Relaxed crystal structures

Ag2HgGeSe2S2 (C2), relaxed in HSE06+D3:
{"group": "C2", "cell": {"a": 13.03, "b": 5.648, "c": 5.677, "beta": 115.09}, "sites": [["Ag", "4c", 0.2484, 0, 0.2894], ["Hg", "2a", 0, 0.449, 0], ["Ge", "2b", 0, 0.9597, 0.5], ["Se", "4c", 0.127, 0.1997, 0.8385], ["S", "4c", 0.1088, 0.7476, 0.369]]}

Cu2HgGeTeS3 (Cm), relaxed in HSE06+D3:
{"group": "Cm", "cell": {"a": 7.977, "b": 7.873, "c": 6.634, "beta": 125.73}, "sites": [["Cu", "4b", 0, 0.2206, 0], ["Hg", "2a", 0.4832, 0, 0.4687], ["Ge", "2a", 0.9608, 0, 0.4621], ["Te", "2a", 0.3508, 0, 0.7628], ["S", "2a", 0.873, 0, 0.725], ["S", "4b", 0.3476, 0.2753, 0.2077]]}

HgCd3Se4 (P-43m), relaxed in HSE06+D3:
{"group": "P-43m", "cell": {"a": 6.06}, "sites": [["Hg", "1a", 0, 0, 0], ["Cd", "3c", 0, 0.5, 0.5], ["Se", "4e", 0.2512, 0.2512, 0.2512]]}

HgInPSe (R3m), relaxed in HSE06+D3:
{"group": "R3m", "cell": {"a": 4.173, "c": 20.864}, "sites": [["Hg", "3a", 0, 0, 0], ["In", "3a", 0, 0, 0.4874], ["P", "3a", 0, 0, 0.1178], ["Se", "3a", 0, 0, 0.612]]}

Li2HgSBr2 (Cmc21), relaxed in HSE06+D3:
{"group": "Cmc2_1", "cell": {"a": 12.411, "b": 6.859, "c": 6.773}, "sites": [["Li", "8b", 0.1725, 0.1368, 0], ["Hg", "4a", 0, 0.4714, 0.384], ["S", "4a", 0, 0.2669, 0.1079], ["Br", "8b", 0.1675, 0.1974, 0.633]]}

AgHg2GaTe4 (I-42m), relaxed in HSE06+D3:
{"group": "I-42m", "cell": {"a": 6.356, "c": 12.394}, "sites": [["Ag", "2a", 0, 0, 0], ["Hg", "4d", 0, 0.5, 0.25], ["Ga", "2b", 0, 0, 0.5], ["Te", "8i", 0.2402, 0.2402, 0.3825]]}
